Relaxed point defects in HgBeTe2 (I-42d)

Each is one defect in a periodic cell, named by the atoms that it adds and removes. Nearby atoms may have rearranged, and its site needn't be the most stable one. Unless it was free, the lattice is the bulk crystal's, which may come from another functional.

Be in place of one Te atom (Be13Hg12Te23, charge +4), relaxed in r2SCAN+rVV10:
48
Lattice="3.0634 -9.1902 -5.9018 3.0634 9.1902 -5.9018 9.1902 -3.0634 5.9018" pbc="T T T"
Hg 6.425 -3.246 -8.76
Hg 5.892 3.596 -8.555
Be 9.549 -0.368 -8.484
Te 4.767 1.172 -7.617
Te 4.638 -4.913 -7.366
Te 7.785 -1.33 -7.298
Be 6.517 -5.769 -6.252
Be 6.248 -0.033 -5.976
Hg 3.244 -2.997 -5.866
Hg 3.135 3.075 -5.942
Hg 9.323 -3.256 -5.824
Te 7.414 1.534 -4.529
Te 5.045 4.552 -4.532
Te 7.368 -4.669 -4.351
Te 11.145 -1.534 -4.407
Te 4.983 -1.435 -4.444
Te 13.503 -4.772 -4.265
Be 13.469 -2.329 -4.222
Hg 9.291 -6.23 -3.03
Be 6.178 -2.997 -3.035
Hg 3.128 0.082 -2.963
Be 6.245 3.048 -3.032
Be 12.087 -3.187 -2.793
Hg 9.116 0.169 -2.791
Te 10.797 -10.296 -1.486
Te 7.731 -1.848 -1.534
Te 1.587 -1.747 -1.465
Te 4.745 1.853 -1.531
Te 10.85 1.889 -1.51
Te 7.767 4.276 -1.547
Te 7.726 -7.93 -1.429
Te 10.681 -4.392 -1.407
Te 4.744 -4.166 -1.414
Hg 11.999 5.959 -0.217
Be 9.243 3.031 -0.084
Be 9.271 -9.112 0.023
Be 3.125 -2.986 0.018
Be 9.227 -3.031 -0.028
Hg 6.289 0.026 -0.046
Hg 6.223 -6.081 0.094
Te 10.407 -7.485 1.406
Te 10.519 -1.533 1.391
Te 4.317 -1.385 1.413
Te 8.095 1.518 1.444
Te 7.999 -4.472 1.482
Be 9.214 -5.991 2.92
Hg 6.116 -2.972 2.893
Be 9.357 -0.008 2.869

Be in place of one Te atom (Be13Hg12Te23, charge -2), loosely relaxed in r2SCAN+rVV10:
48
Lattice="3.0634 -9.1902 -5.9018 3.0634 9.1902 -5.9018 9.1902 -3.0634 5.9018" pbc="T T T"
Hg 5.941 -3.032 -8.891
Hg 7.32 1.864 -8.821
Be 9.047 0.093 -8.533
Te 4.68 1.255 -7.48
Te 4.589 -4.966 -7.349
Te 7.606 -1.351 -7.257
Hg 3.134 3.07 -5.983
Be 6.135 -6.321 -5.923
Be 6.037 -0.039 -5.908
Hg 9.159 -3.162 -5.674
Hg 3.412 -8.765 -5.575
Be 5.484 -8.03 -4.823
Te 13.429 -4.507 -4.535
Te 7.329 1.53 -4.489
Te 4.879 4.696 -4.46
Te 7.241 -4.712 -4.403
Te 4.846 -1.55 -4.418
Te 11.034 -1.52 -4.39
Be 6.134 3.114 -3.077
Hg 9.157 -6.121 -2.896
Be 6.031 -3.119 -2.948
Be 12.258 -3.093 -2.94
Hg 2.973 -0.03 -2.905
Hg 9.141 0.014 -2.947
Te 4.401 -4.339 -1.616
Te 4.619 1.908 -1.629
Te 7.607 4.373 -1.557
Te 10.702 -10.37 -1.48
Te 7.601 -1.878 -1.496
Te 1.338 -1.821 -1.537
Te 10.681 1.871 -1.502
Te 10.745 -4.31 -1.424
Te 7.652 -7.951 -1.337
Hg 6.058 -5.959 -0.056
Be 2.926 -2.997 -0.149
Hg 6.131 0.087 -0.101
Be 9.152 3.129 -0.05
Be 9.171 -3.062 -0.019
Be 9.239 -9.148 0.062
Hg 12.163 -6.292 0.15
Te 3.905 -1.097 1.323
Te 10.394 -1.489 1.421
Te 7.945 1.585 1.449
Te 7.897 -4.504 1.479
Te 10.454 -7.829 1.676
Be 9.144 -6.157 2.83
Hg 5.987 -2.822 2.926
Be 9.158 0.028 2.931

Be in place of one Te atom (Be13Hg12Te23, charge -4), relaxed in r2SCAN+rVV10:
48
Lattice="3.0634 -9.1902 -5.9018 3.0634 9.1902 -5.9018 9.1902 -3.0634 5.9018" pbc="T T T"
Hg 5.877 -2.978 -8.828
Te 7.655 -1.179 -7.473
Te 4.636 1.257 -7.502
Te 4.602 -4.983 -7.337
Be 6.077 -0.001 -6.006
Be 6.113 -6.28 -5.861
Hg 9.03 -3.042 -5.865
Hg 3.128 2.973 -5.925
Hg 3.015 -3.197 -5.751
Hg 3.605 -8.984 -5.284
Te 13.346 -4.521 -4.56
Be 5.298 -7.662 -4.48
Te 4.918 -1.524 -4.451
Te 11.023 -1.539 -4.451
Te 7.322 1.53 -4.501
Te 7.282 -4.672 -4.4
Te 4.854 4.638 -4.407
Hg 3.655 -6.359 -3.579
Be 6.071 -9.059 -3.074
Hg 9.203 0.034 -3.007
Be 6.111 3.056 -3.032
Be 12.213 3.054 -2.992
Be 6.101 -3.068 -2.935
Be 12.226 -3.08 -2.95
Hg 3.006 -0.068 -2.853
Hg 9.128 -6.145 -2.845
Te 7.615 -8.048 -1.458
Te 4.534 -4.238 -1.51
Te 1.446 -1.905 -1.469
Te 7.668 -1.837 -1.495
Te 4.616 1.845 -1.528
Te 7.593 4.285 -1.506
Te 10.756 -10.463 -1.396
Te 10.741 -4.306 -1.431
Te 10.696 1.847 -1.444
Hg 6.11 -6.069 -0.145
Be 9.213 -9.177 -0.025
Be 3.03 -3.077 -0.044
Be 9.18 -3.08 -0.001
Hg 6.059 -0.031 0.025
Be 9.089 3.056 -0.016
Te 7.938 -4.572 1.463
Te 4.194 -1.531 1.478
Te 10.37 -1.538 1.492
Te 7.923 1.515 1.49
Te 10.339 -7.746 1.582
Hg 6.094 -2.957 2.969
Be 9.114 -0.023 2.991

Be in place of one Te atom (Be13Hg12Te23, charge +1, atomic moments summing to 0.6 μB), relaxed in r2SCAN+rVV10:
48
Lattice="3.0634 -9.1902 -5.9018 3.0634 9.1902 -5.9018 9.1902 -3.0634 5.9018" pbc="T T T"
Hg 6.009 -3.166 -9.086
Be 6.538 0.577 -8.923
Be 9.5 -0.313 -8.53
Te 7.546 -1.18 -7.516
Te 4.578 1.154 -7.492
Te 4.512 -4.856 -7.383
Be 6.401 -5.724 -6.313
Be 6.044 0.017 -5.914
Hg 9.448 -3.321 -5.673
Hg 3.274 -8.825 -5.383
Te 13.363 -4.615 -4.522
Te 11.079 -1.478 -4.455
Te 7.342 1.54 -4.522
Te 4.954 4.613 -4.514
Te 7.293 -4.6 -4.424
Te 4.881 -1.479 -4.42
Hg 3.79 -6.323 -3.456
Be 6.134 3.047 -3.053
Hg 9.22 -6.181 -2.98
Be 12.183 -3.149 -2.979
Be 6.102 -2.983 -2.971
Hg 9.167 0.026 -3.002
Hg 2.958 -0.015 -2.944
Te 4.56 -4.211 -1.571
Te 4.616 1.854 -1.559
Te 10.724 1.875 -1.577
Te 7.697 4.284 -1.627
Te 10.66 -4.3 -1.5
Te 7.652 -1.801 -1.518
Te 10.84 -10.402 -1.428
Te 7.683 -7.923 -1.409
Te 1.419 -1.674 -1.344
Be 3.023 -2.986 -0.09
Be 9.171 -3.035 -0.056
Hg 12.267 0.101 -0.077
Be 9.165 3.038 -0.117
Be 9.317 -9.112 -0.003
Hg 6.073 -5.98 -0.028
Hg 6.165 0.048 -0.005
Hg 12.154 -6.061 0.123
Te 8.007 -4.568 1.44
Te 4.27 -1.472 1.425
Te 10.447 -1.502 1.373
Te 7.999 1.54 1.427
Te 10.519 -7.732 1.63
Hg 6.242 -2.953 2.923
Be 9.212 -0.025 2.89
Be 9.258 -6.059 2.953

Be in place of one Te atom (Be13Hg12Te23, charge +3, atomic moments summing to 0.6 μB), relaxed in r2SCAN+rVV10:
48
Lattice="3.0634 -9.1902 -5.9018 3.0634 9.1902 -5.9018 9.1902 -3.0634 5.9018" pbc="T T T"
Hg 6.337 -3.217 -8.819
Hg 5.85 3.461 -8.586
Be 9.524 -0.377 -8.522
Te 4.712 1.144 -7.481
Te 4.609 -4.939 -7.376
Te 7.765 -1.341 -7.318
Be 6.508 -5.759 -6.277
Hg 3.223 -3.006 -5.884
Be 6.264 -0.048 -5.937
Hg 3.089 3.106 -5.883
Hg 9.382 -3.188 -5.821
Hg 3.118 -9.021 -5.707
Te 7.443 1.506 -4.495
Te 5.04 4.564 -4.532
Te 7.392 -4.642 -4.399
Te 4.967 -1.453 -4.433
Te 11.265 -1.53 -4.426
Te 13.424 -4.829 -4.251
Be 13.709 -2.375 -4.102
Hg 9.298 -6.212 -3.048
Be 6.167 -3.026 -3.046
Be 6.245 3.047 -3.043
Hg 3.077 0.036 -2.945
Be 12.141 -3.245 -2.83
Hg 9.223 0.08 -2.845
Te 7.714 -1.851 -1.554
Te 4.719 1.854 -1.564
Te 7.76 4.294 -1.571
Te 10.792 -10.302 -1.548
Te 7.71 -7.928 -1.475
Te 4.7 -4.218 -1.473
Te 10.841 1.895 -1.515
Te 10.669 -4.37 -1.416
Te 1.515 -1.677 -1.376
Be 9.304 -9.09 -0.054
Hg 6.246 0.017 -0.059
Be 9.222 3.047 -0.114
Hg 6.201 -6.093 0.047
Be 3.097 -2.993 -0.048
Be 9.195 -3.038 -0.034
Te 10.404 -7.481 1.42
Te 10.481 -1.543 1.4
Te 4.3 -1.425 1.388
Te 8.062 1.522 1.389
Te 7.976 -4.492 1.469
Be 9.286 0 2.843
Hg 6.155 -2.944 2.914
Be 9.214 -5.954 2.952

Be in place of one Te atom (Be13Hg12Te23, charge -1, atomic moments summing to 0.5 μB), loosely relaxed in r2SCAN+rVV10:
48
Lattice="3.0634 -9.1902 -5.9018 3.0634 9.1902 -5.9018 9.1902 -3.0634 5.9018" pbc="T T T"
Hg 5.975 -2.983 -8.962
Hg 7.263 1.822 -8.841
Be 9.067 0.08 -8.483
Te 4.68 1.248 -7.476
Te 4.554 -4.899 -7.406
Te 7.582 -1.34 -7.234
Be 6.084 -6.235 -6.018
Hg 3.145 3.087 -5.989
Hg 3.588 -8.345 -5.898
Be 6.016 -0.036 -5.884
Be 12.237 0.055 -5.793
Hg 9.121 -3.15 -5.687
Be 5.555 -8.176 -4.729
Te 13.535 -4.423 -4.597
Te 4.885 4.699 -4.452
Te 7.188 -4.738 -4.391
Te 4.822 -1.566 -4.428
Te 11 -1.544 -4.377
Te 7.299 1.518 -4.448
Be 6.095 3.101 -3.06
Be 12.29 -3.112 -2.974
Hg 9.147 -6.135 -2.897
Be 5.987 -3.124 -2.937
Hg 2.934 -0.091 -2.94
Hg 9.12 0.001 -2.899
Hg 9.456 5.957 -2.681
Te 4.351 -4.316 -1.598
Te 4.573 1.857 -1.613
Te 10.643 -10.259 -1.543
Te 10.741 -4.301 -1.467
Te 7.56 -1.889 -1.478
Te 1.275 -1.794 -1.499
Te 10.684 1.862 -1.505
Te 7.58 4.317 -1.493
Te 7.622 -7.909 -1.298
Hg 5.957 -5.958 -0.053
Be 2.892 -2.947 -0.126
Be 9.183 -3.048 -0.045
Hg 6.132 0.073 -0.045
Be 9.203 3.15 -0.018
Hg 12.101 -6.267 0.14
Te 7.979 -4.623 1.402
Te 10.4 -1.49 1.401
Te 3.868 -1.049 1.357
Te 7.954 1.622 1.43
Te 10.505 -7.895 1.695
Be 9.198 -6.215 2.843
Be 9.168 0.062 2.858

Be in place of one Te atom (Be13Hg12Te23, charge -3, atomic moments summing to 0.5 μB), loosely relaxed in r2SCAN+rVV10:
48
Lattice="3.0634 -9.1902 -5.9018 3.0634 9.1902 -5.9018 9.1902 -3.0634 5.9018" pbc="T T T"
Hg 6.669 0.068 -11.052
Hg 5.952 -3.05 -8.839
Te 7.631 -1.198 -7.46
Te 4.618 1.258 -7.488
Te 4.609 -4.984 -7.324
Be 6.062 0.002 -5.992
Hg 3.109 2.974 -5.926
Be 6.171 -6.27 -5.844
Hg 3.024 -3.167 -5.794
Hg 9.099 -3.019 -5.85
Be 5.195 -7.598 -4.498
Te 13.367 -4.577 -4.494
Te 7.332 1.526 -4.498
Te 7.303 -4.621 -4.433
Te 4.898 -1.513 -4.443
Te 11.028 -1.51 -4.44
Te 4.867 4.622 -4.431
Hg 3.512 -6.333 -3.613
Be 6.069 -9.128 -3.1
Hg 9.185 0.035 -2.974
Be 6.127 3.06 -3.026
Be 12.201 3.073 -2.989
Hg 9.152 -6.111 -2.907
Be 6.088 -3.064 -2.942
Be 12.228 -3.086 -2.939
Hg 2.999 -0.047 -2.859
Te 7.614 -8.013 -1.524
Te 4.519 -4.267 -1.542
Te 1.443 -1.878 -1.47
Te 7.657 -1.844 -1.5
Te 4.629 1.847 -1.53
Te 7.606 4.296 -1.496
Te 10.72 -4.297 -1.435
Te 10.701 1.846 -1.447
Te 10.815 -10.482 -1.331
Be 9.202 -9.174 -0.056
Hg 6.094 -6.075 -0.144
Be 3.035 -3.075 -0.072
Be 9.163 -3.078 0.003
Hg 6.077 -0.017 0.003
Be 9.109 3.046 -0.003
Te 10.315 -7.701 1.529
Te 7.901 -4.573 1.462
Te 4.223 -1.546 1.453
Te 10.367 -1.539 1.491
Te 7.926 1.506 1.498
Hg 6.138 -2.946 3.027
Be 9.13 -0.034 3.01

Te in place of one Hg atom (Be24Hg23Te49, charge +2), relaxed in r2SCAN+rVV10:
96
Lattice="-9.1902 -9.1902 -5.9018 9.1902 -9.1902 -5.9018 6.1268 -6.1268 11.8035" pbc="T T T"
Te 1.908 -16.706 -10.239
Hg -0.124 -15.217 -8.723
Te 1.554 -19.579 -7.361
Te -4.592 -13.477 -7.371
Te 1.548 -13.456 -7.352
Be 6.105 -12.297 -5.975
Be 0.004 -18.38 -5.895
Hg 3.07 -15.325 -5.887
Be -0.008 -12.245 -5.897
Hg -3.036 -9.206 -5.882
Be -6.069 -12.288 -5.834
Te 4.905 -19.898 -4.414
Te 1.204 -16.84 -4.425
Te -1.212 -13.776 -4.426
Te 4.926 -13.765 -4.424
Te -4.888 -10.728 -4.402
Te 1.207 -10.724 -4.425
Te -1.186 -7.664 -4.43
Te 4.899 -7.66 -4.419
Te 7.281 -10.866 -4.33
Hg 3.062 -18.345 -2.952
Be 6.14 -15.308 -2.964
Hg -3.037 -6.137 -2.988
Be -0.005 -15.311 -2.949
Hg -3.04 -12.26 -2.917
Hg 3.033 -12.257 -2.941
Be -6.096 -9.217 -2.937
Be 0.004 -9.197 -2.945
Be 6.1 -9.164 -2.94
Hg 3.057 -6.153 -2.919
Hg 9.314 -12.358 -2.822
Te 4.463 -22.578 -1.568
Te -1.535 -16.524 -1.48
Te 4.6 -16.503 -1.488
Te 1.529 -14.112 -1.474
Te -1.528 -10.392 -1.465
Te 4.597 -10.416 -1.483
Te -4.583 -7.964 -1.481
Te 1.533 -8 -1.466
Te 7.632 -7.988 -1.457
Te -1.521 -4.295 -1.49
Te 7.644 -14.117 -1.449
Hg -0.009 -18.364 -0.006
Hg 6.149 -18.339 -0.027
Be -3.06 -15.317 0.002
Be 3.075 -15.3 -0.004
Be 9.192 -15.328 0.008
Hg -6.093 -12.269 -0.008
Hg 0.023 -12.233 -0.018
Hg 6.122 -12.24 0.026
Be -3.059 -9.193 0.001
Be 3.076 -9.194 0
Hg -0.011 -6.162 -0.01
Hg 6.115 -6.138 0.068
Te 4.271 -19.865 1.461
Te 1.865 -16.85 1.461
Te 7.983 -16.846 1.484
Te -1.865 -13.752 1.455
Te 4.275 -13.776 1.478
Te 10.395 -13.762 1.459
Te 1.869 -10.721 1.473
Te 7.99 -10.716 1.479
Te -1.858 -7.662 1.475
Te 4.274 -7.683 1.493
Te 1.863 -4.638 1.462
Hg 12.163 -15.43 2.824
Hg 0.095 -15.176 2.825
Be 9.178 -18.393 2.935
Hg 6.123 -15.309 2.945
Be -3.03 -12.212 2.943
Hg 0.032 -9.169 2.906
Be 3.056 -18.363 2.972
Be 3.083 -12.238 2.951
Be 9.193 -12.247 2.963
Hg 6.14 -9.195 2.957
Be 3.073 -6.149 2.964
Te 4.601 -17.168 4.424
Te 10.687 -17.18 4.432
Te 7.657 -13.454 4.422
Te 1.574 -13.448 4.445
Te -1.518 -11.001 4.401
Te 4.619 -11.049 4.427
Te 10.736 -11.032 4.426
Te 1.53 -7.34 4.435
Te 4.603 -4.929 4.422
Be 0.026 -12.197 5.827
Te -3.052 -15.32 5.897
Hg 9.159 -15.302 5.906
Be 6.138 -12.252 5.908
Hg 3.073 -9.2 5.85
Be 12.207 -12.217 5.969
Te 1.214 -10.726 7.368
Te 7.361 -10.724 7.39
Te 4.926 -7.681 7.361
Be 6.113 -9.212 8.844
Te 7.819 -8.044 10.234

One Be vacancy (Be23Hg24Te48, charge -2), relaxed in r2SCAN+rVV10:
95
Lattice="-9.1902 -9.1902 -5.9018 9.1902 -9.1902 -5.9018 6.1268 -6.1268 11.8035" pbc="T T T"
Te 1.852 -16.844 -10.306
Hg -0.099 -15.418 -8.755
Te 1.495 -19.453 -7.351
Te -4.593 -13.468 -7.378
Te 1.518 -13.511 -7.39
Be 0 -12.295 -5.909
Be 6.127 -12.243 -5.904
Hg -3.055 -9.216 -5.92
Hg 3.027 -9.211 -5.884
Hg 9.173 -9.192 -5.835
Hg 2.958 -15.356 -5.735
Te 1.06 -16.883 -4.459
Te -1.226 -13.841 -4.465
Te 4.884 -7.655 -4.455
Te 4.865 -19.907 -4.419
Te 4.916 -13.783 -4.437
Te 1.201 -10.768 -4.404
Te -4.896 -10.747 -4.449
Te 7.322 -10.74 -4.397
Te -1.232 -7.668 -4.411
Hg 2.966 -18.282 -3.042
Hg -3.053 -12.303 -2.992
Be -6.126 -9.258 -2.963
Be 6.114 -9.131 -2.954
Hg 3.067 -6.12 -2.953
Be 0.05 -15.316 -2.945
Be 6.135 -15.293 -2.937
Hg 3.108 -12.247 -2.902
Hg 9.287 -12.168 -2.865
Be -0.009 -9.211 -2.945
Hg -3.102 -6.168 -2.896
Te 4.583 -22.663 -1.467
Te -1.551 -16.523 -1.498
Te 4.591 -16.525 -1.485
Te 1.537 -14.089 -1.453
Te 7.669 -14.069 -1.49
Te -1.562 -10.416 -1.477
Te 1.535 -7.99 -1.478
Te -1.534 -4.284 -1.476
Te 4.638 -10.41 -1.439
Te 7.679 -8.127 -1.436
Te -4.656 -7.985 -1.434
Hg -6.171 -12.158 -0.169
Hg 6.152 -6.232 -0.148
Hg 6.098 -18.383 0.008
Be 3.066 -15.319 0.001
Be 9.181 -15.291 -0.009
Hg -0.003 -12.244 0.005
Be -3.099 -9.203 0.008
Be 3.088 -9.191 0.005
Hg 0.008 -6.136 0.015
Be 3.062 -3.08 -0.009
Hg 6.221 -12.226 0.148
Te 10.397 -13.738 1.437
Te 8.115 -10.694 1.429
Te 4.269 -19.929 1.478
Te 1.837 -16.856 1.46
Te 7.973 -16.845 1.465
Te -1.873 -13.774 1.478
Te 4.262 -13.779 1.472
Te 1.854 -10.712 1.485
Te -1.87 -7.659 1.475
Te 4.304 -7.672 1.48
Te 1.856 -4.6 1.479
Hg 6.221 -9.28 2.842
Be 3.051 -18.39 2.934
Hg -0.018 -15.326 2.941
Hg 6.111 -15.313 2.938
Hg 12.212 -15.288 2.917
Be -3.101 -12.238 2.947
Be 3.085 -6.143 2.936
Be 9.163 -18.4 2.953
Be 3.061 -12.255 2.962
Be 9.117 -12.259 2.952
Hg -0.009 -9.178 2.952
Te 4.602 -17.193 4.41
Te 10.704 -17.173 4.417
Te 1.525 -13.474 4.426
Te 7.629 -13.485 4.449
Te -1.546 -11.044 4.425
Te 4.603 -11.039 4.416
Te 10.72 -11.049 4.389
Te 1.532 -7.328 4.426
Te 4.592 -4.924 4.432
Hg 9.186 -9.197 5.828
Be -0.02 -12.271 5.904
Be 6.1 -12.262 5.914
Be 12.228 -12.238 5.887
Hg 3.063 -9.201 5.883
Be 6.127 -6.138 5.898
Te 1.206 -10.737 7.378
Te 7.334 -10.717 7.368
Te 4.903 -7.66 7.381
Be 6.122 -9.193 8.852
Te 7.641 -7.98 10.341

One Hg vacancy (Be24Hg23Te48, charge -2), relaxed in r2SCAN+rVV10:
95
Lattice="-9.1902 -9.1902 -5.9018 9.1902 -9.1902 -5.9018 6.1268 -6.1268 11.8035" pbc="T T T"
Hg 0.132 -15.441 -9.04
Te 1.506 -19.594 -7.427
Te -4.615 -13.455 -7.389
Te 1.504 -13.493 -7.428
Hg -3.047 -15.328 -5.989
Be -0.001 -18.377 -5.937
Hg 3.07 -15.29 -5.921
Be 0.005 -12.275 -5.924
Be 6.147 -12.189 -5.852
Te -7.417 -7.858 -4.653
Te 7.413 -10.528 -4.646
Te 4.906 -19.927 -4.425
Te 1.209 -16.84 -4.444
Te -1.221 -13.795 -4.441
Te 4.927 -13.774 -4.423
Te -4.935 -10.727 -4.439
Te 1.214 -10.728 -4.447
Te -1.223 -7.66 -4.433
Te 4.932 -7.656 -4.448
Hg 9.053 -12.122 -3.132
Hg 3.059 -18.379 -2.963
Be -0.007 -15.321 -2.956
Hg -3.084 -12.251 -2.977
Hg 3.065 -12.258 -2.951
Be 6.167 -9.25 -3.02
Be -0.002 -9.195 -2.961
Be -6.173 -9.131 -3.016
Hg 3.077 -6.128 -2.993
Be 6.125 -15.312 -2.936
Hg -3.061 -6.118 -2.914
Te -1.529 -16.532 -1.464
Te 4.589 -16.531 -1.461
Te 1.518 -14.105 -1.47
Te 7.699 -14.08 -1.519
Te -1.532 -10.414 -1.478
Te 4.605 -10.397 -1.496
Te -4.614 -7.988 -1.488
Te 1.531 -7.972 -1.486
Te 7.683 -7.98 -1.536
Te -1.534 -4.261 -1.46
Te 4.781 -22.733 -1.273
Be 3.126 -21.465 -0.06
Be 3 -3.047 -0.055
Hg 0.027 -18.391 0.018
Hg 6.106 -18.413 0.02
Be 3.044 -15.324 0.013
Be 9.205 -15.293 -0.004
Hg -0.037 -12.283 0.045
Hg 6.14 -12.268 -0.043
Hg 12.209 -12.231 -0.017
Be -3.08 -9.197 -0.005
Be 3.067 -9.192 -0.014
Hg 0.014 -6.1 0.022
Te 4.274 -19.94 1.499
Te 1.825 -16.821 1.515
Te 7.979 -16.843 1.457
Te -1.863 -13.811 1.526
Te 4.28 -13.783 1.468
Te 10.433 -13.806 1.51
Te 1.845 -10.718 1.467
Te 7.982 -10.724 1.455
Te -1.86 -7.659 1.474
Te 4.28 -7.643 1.456
Te 1.843 -4.566 1.503
Be 3.059 -18.386 2.938
Be 3.058 -12.256 2.95
Be 9.198 -12.252 2.939
Hg 6.131 -9.192 2.943
Be 3.061 -6.117 2.947
Be 9.191 -18.381 2.951
Hg 6.135 -15.318 2.954
Be -3.133 -12.289 3.008
Hg -0.016 -9.195 2.977
Hg -0.128 -15.457 3.123
Hg 12.376 -15.181 3.117
Te 4.593 -17.173 4.421
Te 10.749 -17.167 4.389
Te 1.507 -13.476 4.39
Te 7.663 -13.459 4.43
Te -1.535 -11.057 4.437
Te 4.581 -11.033 4.434
Te 10.735 -11.048 4.417
Te 1.544 -7.341 4.431
Te 4.593 -4.914 4.436
Hg 3.031 -15.313 5.883
Hg 9.227 -15.336 5.875
Be -0.023 -12.321 5.945
Be 6.126 -12.246 5.906
Be 6.122 -6.129 5.924
Hg 3.067 -9.178 5.978
Te 1.196 -10.746 7.383
Te 7.33 -10.708 7.387
Te 4.917 -7.639 7.422
Be 6.185 -9.152 8.915
Te 7.469 -7.906 10.537
